Relaxed surfaces of Sc2Co3Ge5 (Cmc21)

Miller indices refer to the conventional cell with roughly a = 3.9 Å, b = 23.6 Å, c = 6.5 Å. A slab's termination, or an adsorbate's site, needn't be the most stable one. Unless it was free, the lattice is the bulk crystal's, which may come from another functional.

A (010) slab (6 Co, 10 Ge and 4 Sc atoms), relaxed in r2SCAN:
20
Lattice="3.9147 0 0 0 6.4393 0 0 0 25.2105" pbc="T T F"
Ge 1.957 4.549 7.504
Ge 1.957 0.635 7.799
Co 0 5.808 8.059
Sc 0 2.796 8.322
Co 1.957 5.182 9.918
Ge 0 0.294 10.059
Ge 1.957 2.788 10.341
Co 0 2.171 11.389
Ge 0 4.608 11.48
Sc 1.957 0.312 12.101
Sc 1.957 3.532 13.109
Ge 0 1.389 13.731
Co 0 5.391 13.822
Ge 1.957 6.007 14.87
Ge 0 3.514 15.151
Co 1.957 1.963 15.293
Sc 0 6.016 16.888
Co 0 2.588 17.151
Ge 1.957 3.854 17.412
Ge 1.957 1.329 17.707

A (041) slab (18 Co, 30 Ge and 12 Sc atoms), relaxed in r2SCAN with the first 25 atoms held:
60
Lattice="3.9147 0 0 -1.9574 17.399 0 0 0 28.5977" pbc="T T F"
Sc 0 12.916 11.78
Sc 1.957 8.243 12.283
Ge 0 3.569 12.488
Ge 1.957 14.832 12.518
Co 0 6.006 12.647
Ge 1.957 11.139 12.63
Co 0 10.037 12.997
Ge 1.957 1.221 13.136
Co 0 16.097 13.193
Ge 1.957 5.746 13.779
Co 1.957 13.049 14.031
Ge 0 7.93 14.204
Co 0 2.015 14.331
Ge 1.957 16.976 14.255
Ge 0 11.772 14.764
Ge 0 14.412 14.917
Ge 1.957 3.156 15.104
Sc 1.957 9.889 15.259
Co 1.957 7.323 15.546
Sc 0 5.069 15.63
Sc 1.957 0.284 16.11
Sc 1.957 13.009 16.613
Ge 0 2.199 16.848
Ge 0 8.336 16.818
Ge 1.957 15.906 16.96
Sc 0 8.395 8.016
Sc 1.957 3.491 8.064
Ge 1.957 6.309 8.129
Ge 1.957 10.322 8.233
Co 0 1.547 8.332
Co 0 5.267 8.706
Ge 0 13.801 8.849
Co 0 11.325 8.992
Ge 1.957 0.914 9.303
Co 1.957 8.218 9.697
Ge 0 3.19 9.931
Ge 1.957 12.268 9.957
Co 1.957 14.617 10.134
Ge 0 6.985 10.487
Ge 0 9.645 10.622
Ge 0 15.813 10.647
Sc 1.957 5.128 10.916
Co 1.957 2.525 11.179
Sc 0 0.334 11.285
Co 0 10.789 16.966
Co 0 14.777 17.329
Co 1.957 3.486 17.468
Ge 1.957 5.973 17.472
Ge 1.957 10.516 18.111
Co 0 0.344 18.424
Ge 0 12.704 18.514
Ge 0 4.48 18.638
Co 0 6.848 18.615
Ge 1.957 1.637 18.887
Ge 0 16.512 19.142
Ge 1.957 7.696 19.486
Sc 1.957 14.597 19.518
Sc 0 9.647 19.749
Co 1.957 12.077 19.91
Ge 0 12.324 21.057

A (021) slab (12 Co, 20 Ge and 8 Sc atoms), relaxed in r2SCAN with the first 17 atoms held:
40
Lattice="3.9147 0 0 -1.9574 13.354 0 0 0 26.4818" pbc="T T F"
Co 0 1.36 11.043
Co 1.957 4.515 11.239
Sc 1.957 11.327 11.181
Ge 0 13.268 11.322
Ge 1.957 6.921 12.003
Ge 0 9.352 12.152
Ge 1.957 2.362 12.324
Ge 0 5.003 12.529
Co 0 11.605 13.091
Co 0 7.284 13.391
Sc 0 0.485 13.473
Ge 1.957 10.992 14.079
Sc 1.957 5.07 14.512
Ge 1.957 8.113 14.492
Co 1.957 1.951 14.73
Ge 0 3.113 14.74
Ge 0 12.92 15.189
Ge 1.957 7.278 8.001
Sc 1.957 10.436 8.016
Co 0 8.279 8.284
Ge 1.957 4.614 8.696
Ge 1.957 13.256 8.816
Co 0 12.152 9.136
Sc 1.957 1.835 9.245
Ge 0 9.944 9.733
Sc 0 6.591 10.075
Ge 0 3.614 10.198
Co 1.957 8.698 10.265
Sc 0 9.783 15.641
Ge 0 6.621 15.881
Co 1.957 11.931 16.23
Co 0 4.371 16.731
Sc 0 1.093 16.785
Co 1.957 7.707 16.825
Ge 1.957 3.01 17.001
Ge 1.957 5.487 17.595
Ge 1.957 10.058 17.735
Ge 0 12.251 17.699
Ge 0 8.13 18.213
Co 0 10.31 18.922

A (061) slab (24 Co, 40 Ge and 16 Sc atoms), relaxed in r2SCAN with the first 38 atoms held:
80
Lattice="3.9147 0 0 -1.9574 22.5843 0 0 0 29.6757" pbc="T T F"
Ge 1.957 9.263 11.961
Co 1.957 17.71 12.044
Co 1.957 0.568 12.219
Sc 1.957 6.353 12.176
Ge 1.957 15.303 12.437
Co 0 8.251 12.533
Ge 0 18.978 12.584
Sc 1.957 20.957 12.733
Co 0 4.227 12.961
Co 1.957 11.406 12.97
Ge 0 1.806 13.273
Ge 0 12.913 13.578
Ge 0 10.292 13.934
Ge 1.957 4.189 14.123
Ge 0 6.415 14.121
Sc 0 16.352 14.121
Ge 0 22.21 14.358
Ge 1.957 18.373 14.479
Sc 1.957 8.54 14.781
Co 0 19.745 14.899
Ge 1.957 14.771 15.297
Co 0 0.634 15.379
Sc 1.957 11.862 15.511
Co 1.957 6.076 15.554
Ge 1.957 20.811 15.772
Ge 1.957 1.902 15.92
Co 0 13.759 15.868
Sc 0 3.88 16.068
Co 0 9.735 16.297
Co 1.957 16.914 16.305
Ge 0 7.314 16.609
Ge 0 18.421 16.914
Ge 0 15.8 17.269
Ge 1.957 9.697 17.459
Ge 0 11.923 17.457
Sc 0 21.86 17.457
Ge 1.957 5.134 17.694
Ge 0 1.297 17.814
Ge 1.957 7.632 7.841
Ge 0 11.132 7.779
Sc 0 5.68 7.959
Co 0 8.763 8.382
Ge 1.957 3.679 8.457
Sc 1.957 0.941 8.889
Co 1.957 12.216 8.866
Ge 0 13.505 8.995
Co 0 2.741 9.231
Ge 1.957 9.881 9.176
Sc 1.957 15.29 9.633
Co 1.957 21.312 9.644
Co 1.957 5.835 9.655
Ge 1.957 19.145 10.239
Ge 0 7.404 10.283
Ge 0 4.773 10.657
Ge 0 21.305 10.744
Ge 0 0.886 10.788
Sc 0 10.91 10.882
Ge 0 16.718 10.92
Ge 1.957 12.883 11.144
Sc 1.957 3.028 11.422
Co 0 14.24 11.573
Sc 1.957 13.972 18.005
Co 1.957 2.686 18.173
Ge 1.957 20.254 18.557
Co 0 6.227 18.667
Co 1.957 11.602 18.926
Sc 1.957 17.296 18.871
Ge 0 3.899 19.131
Co 0 19.26 19.201
Sc 0 9.265 19.252
Ge 1.957 7.256 19.367
Co 1.957 22.326 19.701
Ge 1.957 1.129 19.892
Co 0 15.24 19.866
Ge 0 12.484 19.974
Ge 1.957 14.358 20.747
Ge 0 21.318 20.698
Ge 0 17.505 20.825
Sc 1.957 19.489 21.205
Co 1.957 16.534 21.348
